Relaxed structures from a DFT study of an adlayer of OH on Si-terminated Mo3Si(110)

They can include metastable forms and reference structures, such as a clean host or a free molecule. Learned potentials proposed many of the starting structures, and made any amorphous part.

A slab (H12Mo48O12Si24), relaxed in rev-vdW-DF2 with the first 32 atoms held:
96
Lattice="11.9807 0 0 -3.9936 11.2955 0 0 0 22.5" pbc="T T F"
Si 5.99 0 6
Si 9.984 1.412 6
Si 1.997 2.824 6
Si 5.99 4.236 6
Si -1.997 5.648 6
Si 1.997 7.06 6
Si 5.99 8.472 6
Si -1.997 9.884 6
Mo 0.499 0.706 6.865
Mo 3.494 0.706 6.865
Mo -0.499 3.53 6.865
Mo 8.486 3.53 6.865
Mo 4.493 6.354 6.865
Mo 7.488 6.354 6.865
Mo 0.499 9.178 6.865
Mo 3.494 9.178 6.865
Mo 7.987 0.706 7.729
Mo 5.99 2.118 7.729
Mo 3.994 3.53 7.729
Mo 1.997 4.942 7.729
Mo 0 6.354 7.729
Mo -1.997 7.766 7.729
Mo 7.987 9.178 7.729
Mo 5.99 10.589 7.729
Mo 1.498 2.118 8.594
Mo 10.483 2.118 8.594
Mo 6.489 4.942 8.594
Mo 9.485 4.942 8.594
Mo 2.496 7.766 8.594
Mo 5.491 7.766 8.594
Mo -1.498 10.589 8.594
Mo 1.498 10.589 8.594
Si 3.997 1.422 9.438
Si 7.962 2.825 9.399
Si 0.011 4.258 9.448
Si 3.978 5.646 9.416
Si 8.015 7.041 9.447
Si 0.008 8.425 9.412
Si 3.971 9.889 9.427
Si 7.982 11.283 9.421
Mo 9.416 0.639 10.307
Mo -2.522 9.099 10.313
Mo 6.529 9.221 10.301
Mo 6.555 0.796 10.352
Mo 5.432 3.471 10.375
Mo 2.56 3.605 10.37
Mo 1.433 6.257 10.451
Mo -1.431 6.388 10.47
Mo 1.979 0.655 11.119
Mo -0.006 2.089 11.085
Mo 9.971 3.44 11.066
Mo 7.983 4.905 11.101
Mo 6.002 6.372 11.119
Mo 4.02 7.776 11.105
Mo 1.995 9.165 11.127
Mo -0.029 10.557 11.079
Mo 8.387 7.773 12.037
Mo 4.49 10.523 12.031
Mo 7.474 10.6 12.021
Mo 4.413 1.941 12.052
Mo 7.695 2.287 12.126
Mo 0.4 4.643 12.145
Mo 3.678 5.149 12.123
Mo -0.358 8.018 12.125
Si 2.071 2.66 12.677
Si 2.02 11.208 12.653
Si 10.071 1.374 12.805
Si 6.065 4.367 12.759
Si 9.758 5.571 12.774
Si 2.107 7.207 12.762
Si -2.07 9.961 12.81
Si 5.997 8.495 12.864
O -1.065 4.824 13.822
O 5.312 0.876 13.906
O 1.376 3.636 13.916
O 9.068 6.695 13.888
O -0.587 7.834 14.115
O 7.474 2.281 14.184
H -1.26 3.908 14.16
O 3.46 5.059 14.176
H 6.065 1.424 14.31
H 2.153 4.215 14.277
H -2.133 7.178 14.315
O 10.283 1.995 14.412
O 6.086 4.474 14.442
O 2.02 7.209 14.433
O -1.928 10.261 14.444
O 5.74 8.142 14.478
H 4.267 4.694 14.61
H 0.216 7.481 14.569
H 8.277 1.978 14.656
H 5.788 7.196 14.712
H 6.684 3.745 14.763
H 2.622 6.488 14.76
H -1.348 9.584 14.854
H 10.923 1.503 14.958

A slab (H12Mo48O12Si24), relaxed in rev-vdW-DF2 with the first 32 atoms held:
96
Lattice="11.9807 0 0 -3.9936 11.2955 0 0 0 22.5" pbc="T T F"
Si 5.99 0 6
Si 9.984 1.412 6
Si 1.997 2.824 6
Si 5.99 4.236 6
Si -1.997 5.648 6
Si 1.997 7.06 6
Si 5.99 8.472 6
Si -1.997 9.884 6
Mo 0.499 0.706 6.865
Mo 3.494 0.706 6.865
Mo -0.499 3.53 6.865
Mo 8.486 3.53 6.865
Mo 4.493 6.354 6.865
Mo 7.488 6.354 6.865
Mo 0.499 9.178 6.865
Mo 3.494 9.178 6.865
Mo 7.987 0.706 7.729
Mo 5.99 2.118 7.729
Mo 3.994 3.53 7.729
Mo 1.997 4.942 7.729
Mo 0 6.354 7.729
Mo -1.997 7.766 7.729
Mo 7.987 9.178 7.729
Mo 5.99 10.589 7.729
Mo 1.498 2.118 8.594
Mo 10.483 2.118 8.594
Mo 6.489 4.942 8.594
Mo 9.485 4.942 8.594
Mo 2.496 7.766 8.594
Mo 5.491 7.766 8.594
Mo -1.498 10.589 8.594
Mo 1.498 10.589 8.594
Si 4.005 1.411 9.438
Si 7.966 2.81 9.417
Si 4.001 5.63 9.412
Si 8.006 7.063 9.412
Si -0.019 8.477 9.408
Si 3.983 9.907 9.449
Si 0.006 4.229 9.466
Si -3.989 11.281 9.452
Mo 9.447 0.662 10.328
Mo 1.467 6.284 10.329
Mo -1.43 6.399 10.314
Mo 6.513 9.215 10.311
Mo 6.56 0.767 10.444
Mo 5.42 3.46 10.377
Mo 2.555 3.622 10.389
Mo -2.563 9.117 10.404
Mo 2.003 0.717 11.111
Mo -0.003 2.098 11.119
Mo 7.987 4.913 11.075
Mo 5.992 6.37 11.099
Mo 3.984 7.771 11.096
Mo 1.982 9.131 11.057
Mo -0.007 10.574 11.111
Mo 9.982 3.494 11.182
Mo 4.332 1.979 12.048
Mo 8.312 7.582 11.998
Mo -0.337 7.819 11.997
Mo 7.705 2.313 12.134
Mo 0.457 4.941 12.135
Mo 3.627 5.228 12.136
Mo 4.61 10.482 12.094
Mo 7.38 10.605 12.113
Si 1.975 2.79 12.706
Si 6.04 4.382 12.732
Si -1.952 5.639 12.703
Si 1.994 7.184 12.831
Si -1.958 9.864 12.754
Si 1.921 11.201 12.759
Si 10.068 1.39 12.879
Si 5.992 8.412 12.912
O 3.11 10.447 13.786
O 5.172 0.977 13.903
O 1.297 3.805 13.939
O 9.125 6.578 13.892
O -1.165 8.764 13.919
O -3.053 10.652 13.879
H 1.176 0.303 13.992
H 2.897 9.513 14.088
O 7.428 2.24 14.156
O 3.454 5.185 14.176
H 5.932 1.499 14.323
H 2.078 4.36 14.307
O 6.093 4.504 14.415
H -2.289 7.214 14.389
O 2.316 7.812 14.391
O 5.678 7.956 14.504
H -0.474 9.157 14.488
O 10.116 1.702 14.561
H 8.232 1.931 14.635
H 4.251 4.789 14.598
H 6.684 3.771 14.735
H 5.931 7.035 14.708
H 2.987 7.259 14.846
H 10.455 0.952 15.08

A slab (H16Mo48O16Si24), relaxed in rev-vdW-DF2 with the first 32 atoms held:
104
Lattice="11.9807 0 0 -3.9936 11.2955 0 0 0 22.5" pbc="T T F"
Si 5.99 0 6
Si 9.984 1.412 6
Si 1.997 2.824 6
Si 5.99 4.236 6
Si -1.997 5.648 6
Si 1.997 7.06 6
Si 5.99 8.472 6
Si -1.997 9.884 6
Mo 0.499 0.706 6.865
Mo 3.494 0.706 6.865
Mo -0.499 3.53 6.865
Mo 8.486 3.53 6.865
Mo 4.493 6.354 6.865
Mo 7.488 6.354 6.865
Mo 0.499 9.178 6.865
Mo 3.494 9.178 6.865
Mo 7.987 0.706 7.729
Mo 5.99 2.118 7.729
Mo 3.994 3.53 7.729
Mo 1.997 4.942 7.729
Mo 0 6.354 7.729
Mo -1.997 7.766 7.729
Mo 7.987 9.178 7.729
Mo 5.99 10.589 7.729
Mo 1.498 2.118 8.594
Mo 10.483 2.118 8.594
Mo 6.489 4.942 8.594
Mo 9.485 4.942 8.594
Mo 2.496 7.766 8.594
Mo 5.491 7.766 8.594
Mo -1.498 10.589 8.594
Mo 1.498 10.589 8.594
Si 3.994 1.421 9.403
Si 7.976 2.828 9.433
Si -0.001 4.249 9.411
Si 8.013 7.077 9.445
Si -0.01 8.436 9.421
Si 4.007 9.887 9.424
Si 7.988 11.288 9.422
Si 3.983 5.644 9.456
Mo 9.428 0.676 10.287
Mo 6.546 0.81 10.345
Mo 2.55 3.592 10.339
Mo 5.413 3.432 10.373
Mo 1.452 6.288 10.421
Mo -1.475 6.407 10.409
Mo -2.512 9.145 10.362
Mo 6.544 9.21 10.37
Mo 2.015 9.2 11.032
Mo -0.004 2.114 11.097
Mo 7.985 4.942 11.094
Mo 6.003 6.36 11.069
Mo 4.008 7.763 11.118
Mo 0.032 10.597 11.059
Mo 2.028 0.703 11.151
Mo 9.96 3.522 11.177
Mo 0.367 4.702 12.003
Mo -0.526 8.031 12.027
Mo 4.378 10.574 11.986
Mo 7.552 10.754 11.961
Mo 4.371 1.878 12.138
Mo 3.569 4.992 12.112
Mo 8.594 7.667 12.101
Mo 7.577 2.25 12.192
Si 6.083 4.297 12.617
Si 2.01 7.154 12.731
Si 10.013 1.33 12.801
Si 1.925 2.804 12.785
Si 5.856 8.58 12.78
Si 1.987 11.123 12.76
Si -2.049 10.74 13.358
Si 10.019 4.694 13.452
O -1.917 8.955 13.529
O 9.49 6.331 13.739
O 7.061 7.789 13.806
O 0.828 7.908 13.794
O 4.989 4.574 13.918
O 2.697 6.06 13.911
H 6.772 6.865 13.971
O 4.978 9.481 14.005
O -3.65 10.728 14.041
O -0.31 4.886 14.051
H 1.131 8.826 14.067
O 4.478 2.097 14.238
O 7.367 2.196 14.271
H 4.705 3.648 14.278
H 3.474 6.362 14.422
H 4.163 9.071 14.353
O 1.706 10.524 14.358
H -0.05 0.225 14.487
O 10.39 1.399 14.461
H 5.398 1.895 14.539
O 1.593 2.718 14.464
H -1.781 8.654 14.454
H 3.344 0.718 14.607
H 0.131 4.177 14.577
H 9.052 6.385 14.614
H 7.81 1.412 14.65
H 8.531 3.425 14.657
H 0.805 10.75 14.69
O -1.077 11.118 14.67
O 9.353 3.98 14.81
H 10.224 2.271 14.886
H 2.395 2.687 15.021

A slab (H16Mo48O16Si24), relaxed in rev-vdW-DF2 with the first 32 atoms held:
104
Lattice="11.9807 0 0 -3.9936 11.2955 0 0 0 22.5" pbc="T T F"
Si 5.99 0 6
Si 9.984 1.412 6
Si 1.997 2.824 6
Si 5.99 4.236 6
Si -1.997 5.648 6
Si 1.997 7.06 6
Si 5.99 8.472 6
Si -1.997 9.884 6
Mo 0.499 0.706 6.865
Mo 3.494 0.706 6.865
Mo -0.499 3.53 6.865
Mo 8.486 3.53 6.865
Mo 4.493 6.354 6.865
Mo 7.488 6.354 6.865
Mo 0.499 9.178 6.865
Mo 3.494 9.178 6.865
Mo 7.987 0.706 7.729
Mo 5.99 2.118 7.729
Mo 3.994 3.53 7.729
Mo 1.997 4.942 7.729
Mo 0 6.354 7.729
Mo -1.997 7.766 7.729
Mo 7.987 9.178 7.729
Mo 5.99 10.589 7.729
Mo 1.498 2.118 8.594
Mo 10.483 2.118 8.594
Mo 6.489 4.942 8.594
Mo 9.485 4.942 8.594
Mo 2.496 7.766 8.594
Mo 5.491 7.766 8.594
Mo -1.498 10.589 8.594
Mo 1.498 10.589 8.594
Si 3.982 1.407 9.443
Si 7.999 2.804 9.422
Si 3.978 5.639 9.433
Si 7.975 7.055 9.443
Si 0.012 8.452 9.422
Si 7.972 11.286 9.433
Si -0.021 4.223 9.477
Si 3.973 9.87 9.477
Mo 9.44 0.632 10.288
Mo 5.435 3.441 10.286
Mo 1.453 6.28 10.288
Mo -2.552 9.089 10.286
Mo 6.496 0.74 10.38
Mo 2.505 3.546 10.377
Mo -1.492 6.387 10.379
Mo 6.498 9.194 10.377
Mo 1.965 0.637 11.09
Mo 7.931 4.919 11.069
Mo 5.959 6.285 11.09
Mo -0.056 10.567 11.069
Mo 0.018 2.108 11.181
Mo 9.95 3.538 11.185
Mo 4.012 7.755 11.182
Mo 1.964 9.186 11.185
Mo 4.374 2.124 12.039
Mo 7.53 2.183 12.033
Mo 0.396 4.959 12.047
Mo -0.458 7.832 12.032
Mo 8.367 7.772 12.039
Mo 4.39 10.608 12.048
Mo 3.563 4.899 12.053
Mo 7.556 10.547 12.053
Si 10.076 1.385 12.741
Si 2.088 7.031 12.74
Si 6.053 4.208 12.769
Si -1.935 9.856 12.769
Si 9.766 5.114 13.259
Si 1.777 10.762 13.258
Si 1.259 2.531 13.358
Si 5.253 8.178 13.36
O 2.961 3.122 13.541
O 6.955 8.77 13.541
O 7.168 0.581 13.556
O -0.817 6.23 13.555
O 4.665 0.701 13.795
O 8.66 6.349 13.794
H 3.81 0.278 14.075
O 0.682 4.002 14.079
H 7.806 5.925 14.075
O 4.675 9.65 14.079
H 7.605 0.568 14.433
O 6.328 4.802 14.418
H -0.375 6.218 14.43
O -1.661 10.449 14.418
O 9.982 1.61 14.466
H 3.246 3.145 14.478
H -0.223 3.941 14.488
O 1.981 7.254 14.465
H 7.239 8.796 14.479
H 3.77 9.587 14.487
H 1.458 0.658 14.676
O 1.109 1.581 14.729
H 9.831 3.288 14.663
O 9.97 4.276 14.708
H 5.453 6.305 14.677
O 5.105 7.229 14.731
H 1.84 8.934 14.661
O 1.981 9.922 14.705
H 10.825 1.361 14.903
H 2.818 6.998 14.91
H 6.58 4.125 15.072
H -1.41 9.771 15.072

A slab (H16Mo48O16Si24), relaxed in rev-vdW-DF2 with the first 32 atoms held:
104
Lattice="11.9807 0 0 -3.9936 11.2955 0 0 0 22.5" pbc="T T F"
Si 5.99 0 6
Si 9.984 1.412 6
Si 1.997 2.824 6
Si 5.99 4.236 6
Si -1.997 5.648 6
Si 1.997 7.06 6
Si 5.99 8.472 6
Si -1.997 9.884 6
Mo 0.499 0.706 6.865
Mo 3.494 0.706 6.865
Mo -0.499 3.53 6.865
Mo 8.486 3.53 6.865
Mo 4.493 6.354 6.865
Mo 7.488 6.354 6.865
Mo 0.499 9.178 6.865
Mo 3.494 9.178 6.865
Mo 7.987 0.706 7.729
Mo 5.99 2.118 7.729
Mo 3.994 3.53 7.729
Mo 1.997 4.942 7.729
Mo 0 6.354 7.729
Mo -1.997 7.766 7.729
Mo 7.987 9.178 7.729
Mo 5.99 10.589 7.729
Mo 1.498 2.118 8.594
Mo 10.483 2.118 8.594
Mo 6.489 4.942 8.594
Mo 9.485 4.942 8.594
Mo 2.496 7.766 8.594
Mo 5.491 7.766 8.594
Mo -1.498 10.589 8.594
Mo 1.498 10.589 8.594
Si 7.965 2.806 9.393
Si 3.979 5.615 9.415
Si 7.99 7.074 9.402
Si -0.03 8.471 9.45
Si 3.995 9.884 9.446
Si 7.992 11.265 9.441
Si 3.951 1.411 9.464
Si 0.021 4.217 9.455
Mo 9.426 0.665 10.296
Mo 5.409 3.451 10.29
Mo 1.456 6.279 10.309
Mo 6.523 0.715 10.379
Mo -1.461 6.371 10.367
Mo -2.531 9.092 10.412
Mo 6.492 9.232 10.372
Mo 2.513 3.598 10.483
Mo 7.95 4.903 11.045
Mo 1.969 0.674 11.133
Mo -0.07 2.054 11.082
Mo 9.968 3.517 11.094
Mo 5.959 6.382 11.138
Mo 3.953 7.755 11.095
Mo 1.979 9.132 11.084
Mo 0.06 10.608 11.154
Mo 4.502 2.022 12.042
Mo 7.572 2.181 11.999
Mo 8.393 7.484 11.996
Mo 0.403 4.986 12.106
Mo 4.564 10.527 12.066
Mo 7.287 10.698 12.138
Mo 3.613 5.199 12.168
Mo -0.384 7.666 12.153
Si 6.041 4.294 12.669
Si -2.022 9.896 12.745
Si 1.964 2.621 12.782
Si 2.056 7.16 12.815
Si 9.972 1.572 12.854
Si 9.597 5.392 12.959
Si 1.635 11 13.195
Si 6.051 7.741 13.311
O 6.133 1.39 13.549
O 5.917 9.508 13.581
O -0.841 5.997 13.666
O 0.874 3.51 13.815
O 3.121 10.344 13.816
O 3.26 2.338 13.927
O -1.054 8.973 13.877
O -3.279 10.353 13.875
H 0.057 2.989 14.084
O 7.717 7.778 14.061
H 3.011 9.391 14.089
H 3.481 3.256 14.31
O 3.644 4.907 14.252
H -0.338 9.563 14.273
H 6.075 1.798 14.439
O 10.452 2.144 14.421
O 6.343 4.178 14.367
H 8.407 9.549 14.37
H 8.127 4.634 14.548
O 9.065 4.95 14.526
O 2.346 7.639 14.48
H 5.764 9.774 14.513
H -0.718 5.946 14.635
H 4.564 6.625 14.602
H 7.923 7.01 14.635
O 0.706 10.796 14.64
H 4.018 0.201 14.717
H 9.909 2.91 14.71
H 2.865 5.29 14.696
O 5.32 7.24 14.713
H 5.588 4.572 14.861
H 1.536 7.879 14.966

A slab (H20Mo48O20Si24), relaxed in rev-vdW-DF2 with the first 32 atoms held:
112
Lattice="11.9807 0 0 -3.9936 11.2955 0 0 0 22.5" pbc="T T F"
Si 5.99 0 6
Si 9.984 1.412 6
Si 1.997 2.824 6
Si 5.99 4.236 6
Si -1.997 5.648 6
Si 1.997 7.06 6
Si 5.99 8.472 6
Si -1.997 9.884 6
Mo 0.499 0.706 6.865
Mo 3.494 0.706 6.865
Mo -0.499 3.53 6.865
Mo 8.486 3.53 6.865
Mo 4.493 6.354 6.865
Mo 7.488 6.354 6.865
Mo 0.499 9.178 6.865
Mo 3.494 9.178 6.865
Mo 7.987 0.706 7.729
Mo 5.99 2.118 7.729
Mo 3.994 3.53 7.729
Mo 1.997 4.942 7.729
Mo 0 6.354 7.729
Mo -1.997 7.766 7.729
Mo 7.987 9.178 7.729
Mo 5.99 10.589 7.729
Mo 1.498 2.118 8.594
Mo 10.483 2.118 8.594
Mo 6.489 4.942 8.594
Mo 9.485 4.942 8.594
Mo 2.496 7.766 8.594
Mo 5.491 7.766 8.594
Mo -1.498 10.589 8.594
Mo 1.498 10.589 8.594
Si 3.977 1.381 9.418
Si 7.982 2.759 9.395
Si -0.035 4.254 9.414
Si 3.962 5.65 9.415
Si -0.023 8.439 9.443
Si 7.982 11.271 9.425
Si 8.002 7.071 9.496
Si 3.985 9.853 9.455
Mo 5.41 3.435 10.242
Mo 9.431 0.623 10.275
Mo 1.453 6.299 10.287
Mo -2.541 9.143 10.313
Mo 6.505 0.729 10.406
Mo 2.523 3.558 10.374
Mo 6.546 9.224 10.426
Mo -1.535 6.404 10.549
Mo 7.875 4.813 11.037
Mo 1.988 0.709 11.122
Mo -0.054 2.116 11.068
Mo 9.916 3.484 11.127
Mo 5.921 6.254 11.109
Mo -0.011 10.572 11.104
Mo 4.01 7.759 11.184
Mo 2.017 9.15 11.151
Mo 4.435 1.995 11.986
Mo 7.552 2.224 12.033
Mo 0.479 4.765 11.953
Mo 4.368 10.612 12.02
Mo 3.55 4.973 12.072
Mo -0.367 8.046 12.092
Mo 7.618 10.793 12.079
Mo 8.487 7.94 12.255
O 7.435 6.161 12.628
Si 10.014 1.406 12.704
Si 5.828 4.029 12.741
Si 2.057 6.996 12.713
Si -1.972 9.951 12.742
Si -1.724 5.694 13.043
O 1.362 10.241 12.989
O 2.525 1.712 13.17
Si 1.646 3.183 13.44
O 9.299 4.324 13.352
H 7.267 5.787 13.542
Si 5.266 8.114 13.455
H 0.893 9.62 13.625
Si 6.457 0.276 13.701
O 6.941 8.283 13.8
H 2.55 0.971 13.857
O 4.94 1.104 14.018
H 9.627 3.618 13.968
O -0.332 5.277 13.989
O 4.819 9.674 14.01
O 2.95 4.153 14.133
O 9.507 6.839 14.085
O 7.401 1.808 14.236
H 7.141 9.225 14.183
O 7.617 10.666 14.204
O 6.26 4.546 14.332
O -0.136 8.311 14.254
O 10.101 1.856 14.397
O 2.12 6.99 14.428
O -1.75 10.555 14.354
H -1.743 7.391 14.47
H -0.277 4.512 14.61
H 2.562 4.938 14.592
H 6.97 11.252 14.641
H 4.987 1.822 14.675
H 6.956 2.545 14.715
H 5.655 5.243 14.694
O 4.855 7.068 14.714
H -0.669 9.038 14.654
H 4.076 9.845 14.656
H -2.693 10.651 14.686
H 9.197 1.721 14.778
H -0.027 2.34 14.775
H 3.875 7.013 14.828
H 1.27 7.4 14.758
O 0.796 2.871 14.861
O 2.748 10.761 15.188
H 2.035 10.177 15.498

A slab (H20Mo48O20Si24), relaxed in rev-vdW-DF2 with the first 32 atoms held:
112
Lattice="11.9807 0 0 -3.9936 11.2955 0 0 0 22.5" pbc="T T F"
Si 5.99 0 6
Si 9.984 1.412 6
Si 1.997 2.824 6
Si 5.99 4.236 6
Si -1.997 5.648 6
Si 1.997 7.06 6
Si 5.99 8.472 6
Si -1.997 9.884 6
Mo 0.499 0.706 6.865
Mo 3.494 0.706 6.865
Mo -0.499 3.53 6.865
Mo 8.486 3.53 6.865
Mo 4.493 6.354 6.865
Mo 7.488 6.354 6.865
Mo 0.499 9.178 6.865
Mo 3.494 9.178 6.865
Mo 7.987 0.706 7.729
Mo 5.99 2.118 7.729
Mo 3.994 3.53 7.729
Mo 1.997 4.942 7.729
Mo 0 6.354 7.729
Mo -1.997 7.766 7.729
Mo 7.987 9.178 7.729
Mo 5.99 10.589 7.729
Mo 1.498 2.118 8.594
Mo 10.483 2.118 8.594
Mo 6.489 4.942 8.594
Mo 9.485 4.942 8.594
Mo 2.496 7.766 8.594
Mo 5.491 7.766 8.594
Mo -1.498 10.589 8.594
Mo 1.498 10.589 8.594
Si 3.958 1.39 9.433
Si 8.021 2.796 9.428
Si 3.948 5.64 9.387
Si -0.023 8.456 9.417
Si -0.041 4.219 9.453
Si 7.998 7.056 9.474
Si 4.012 9.885 9.491
Si 7.991 11.267 9.453
Mo 9.483 0.648 10.348
Mo 6.492 0.731 10.339
Mo 5.422 3.426 10.253
Mo 1.448 6.299 10.266
Mo -2.506 9.148 10.314
Mo 2.512 3.561 10.402
Mo -1.485 6.455 10.444
Mo 6.54 9.182 10.368
Mo 1.948 0.706 11.143
Mo -0.032 2.068 11.065
Mo 7.926 4.847 11.097
Mo 5.888 6.215 11.055
Mo 1.979 9.124 11.109
Mo 9.938 3.551 11.183
Mo 4.015 7.762 11.185
Mo 0.02 10.572 11.154
Mo 0.452 4.889 11.946
Mo 4.399 2.01 12.011
Mo 7.426 2.1 12.007
Mo 3.607 5.001 12.053
Mo -0.36 7.948 12.11
Mo 4.389 10.65 12.086
Mo 8.581 7.957 12.246
Mo 7.637 10.404 12.155
O 7.328 6.3 12.567
Si 2.066 7.012 12.724
Si 5.874 3.972 12.792
Si -1.867 9.976 12.838
O 10.793 2.334 13.006
O 2.436 1.79 13.128
Si 1.403 10.958 13.282
O 6.991 0.441 13.446
Si 9.857 0.924 13.382
Si 1.749 3.365 13.373
Si 9.765 5.037 13.409
Si 5.169 8.134 13.378
H 7.112 5.907 13.467
O 6.877 8.641 13.634
H -0.525 2.608 13.726
H 2.496 1.139 13.884
O 9.318 6.66 13.889
O -0.596 5.059 14.029
O 4.634 1.029 14.087
O 4.454 9.524 14.118
O 11.165 0.058 14.156
O 3.044 4.235 14.174
H 7.458 0.691 14.297
O 6.353 4.677 14.325
H -1.837 7.144 14.264
O -0.386 7.634 14.292
H -0.369 5.958 14.399
O 2.264 7.002 14.48
O -1.788 10.604 14.459
H -0.097 0.542 14.614
H 2.684 5.072 14.566
H 7.134 8.769 14.572
H 1.995 9.21 14.595
O 8.961 1.501 14.703
O 0.782 2.789 14.709
O 9.049 4.171 14.694
H 5.743 5.384 14.667
O 5.102 7.074 14.718
O 1.407 9.989 14.671
H 5.169 1.503 14.751
H 9.012 2.501 14.827
H 8.077 4.355 14.764
H 1.355 7.148 14.841
H -0.249 8.48 14.76
H 4.932 9.911 14.876
H -0.904 10.582 14.874
H 4.155 7 14.981
H 0.351 3.539 15.167

A slab (H20Mo48O20Si24), relaxed in rev-vdW-DF2 with the first 32 atoms held:
112
Lattice="11.9807 0 0 -3.9936 11.2955 0 0 0 22.5" pbc="T T F"
Si 5.99 0 6
Si 9.984 1.412 6
Si 1.997 2.824 6
Si 5.99 4.236 6
Si -1.997 5.648 6
Si 1.997 7.06 6
Si 5.99 8.472 6
Si -1.997 9.884 6
Mo 0.499 0.706 6.865
Mo 3.494 0.706 6.865
Mo -0.499 3.53 6.865
Mo 8.486 3.53 6.865
Mo 4.493 6.354 6.865
Mo 7.488 6.354 6.865
Mo 0.499 9.178 6.865
Mo 3.494 9.178 6.865
Mo 7.987 0.706 7.729
Mo 5.99 2.118 7.729
Mo 3.994 3.53 7.729
Mo 1.997 4.942 7.729
Mo 0 6.354 7.729
Mo -1.997 7.766 7.729
Mo 7.987 9.178 7.729
Mo 5.99 10.589 7.729
Mo 1.498 2.118 8.594
Mo 10.483 2.118 8.594
Mo 6.489 4.942 8.594
Mo 9.485 4.942 8.594
Mo 2.496 7.766 8.594
Mo 5.491 7.766 8.594
Mo -1.498 10.589 8.594
Mo 1.498 10.589 8.594
Si 3.967 1.399 9.429
Si 8.02 2.774 9.433
Si -0.024 4.226 9.434
Si 3.959 5.644 9.385
Si -0.027 8.451 9.42
Si 4.023 9.893 9.445
Si 7.972 11.287 9.423
Si 8 7.059 9.47
Mo 6.482 0.741 10.33
Mo 5.443 3.44 10.264
Mo 1.443 6.295 10.263
Mo -2.52 9.143 10.307
Mo 2.539 3.573 10.391
Mo -1.488 6.463 10.442
Mo 6.538 9.195 10.387
Mo 9.453 0.641 10.491
Mo 1.956 0.731 11.113
Mo -0.01 2.125 11.061
Mo 9.952 3.597 11.145
Mo 7.925 4.846 11.084
Mo 5.92 6.246 11.065
Mo 1.984 9.132 11.081
Mo 3.995 7.726 11.169
Mo 0.01 10.581 11.16
Mo 0.464 4.87 11.949
Mo 4.428 2.024 12.013
Mo 3.632 5.02 12.049
Mo 4.186 10.447 12.019
Mo 7.684 10.561 12.012
Mo 7.41 2.131 12.059
Mo -0.365 7.995 12.113
Mo 8.548 7.992 12.268
O 7.396 6.269 12.567
Si 2.017 7.005 12.711
Si 5.883 3.993 12.818
Si -1.919 10.001 12.794
Si 9.883 1.127 12.978
O 2.476 1.826 13.149
O 11.032 2.373 13.098
Si 1.324 10.92 13.293
O 6.93 0.356 13.365
Si 1.837 3.427 13.38
Si 9.823 5.087 13.373
Si 5.09 8.076 13.416
H 7.119 5.892 13.464
O 6.768 8.412 13.811
H 2.646 1.193 13.899
H -0.379 2.491 13.922
O 9.423 6.707 13.873
O 10.8 0.02 13.998
O -0.55 5.123 13.969
O 4.637 1.016 14.12
O 8.735 1.794 14.062
O 4.493 9.59 14.096
H 7.387 0.582 14.215
O 3.12 4.303 14.178
H -1.689 7.133 14.228
O 6.349 4.763 14.336
O -0.353 7.962 14.3
H 8.951 2.733 14.418
H 3.557 9.54 14.439
H 6.237 10.604 14.365
O 2.138 6.877 14.461
O -1.739 10.511 14.461
H 2.703 5.129 14.556
H 1.12 9.104 14.616
O 1.685 9.911 14.601
O 9.113 4.243 14.702
H -0.273 4.48 14.659
H 5.673 5.413 14.672
H 6.975 8.128 14.726
H -0.788 8.76 14.675
H 5.189 1.46 14.79
O 0.866 3.036 14.802
H 8.163 4.479 14.833
O 4.848 7.043 14.753
H 1.234 7.087 14.815
H 3.882 6.961 14.945
H -2.609 10.496 14.903
H 1.279 2.6 15.569
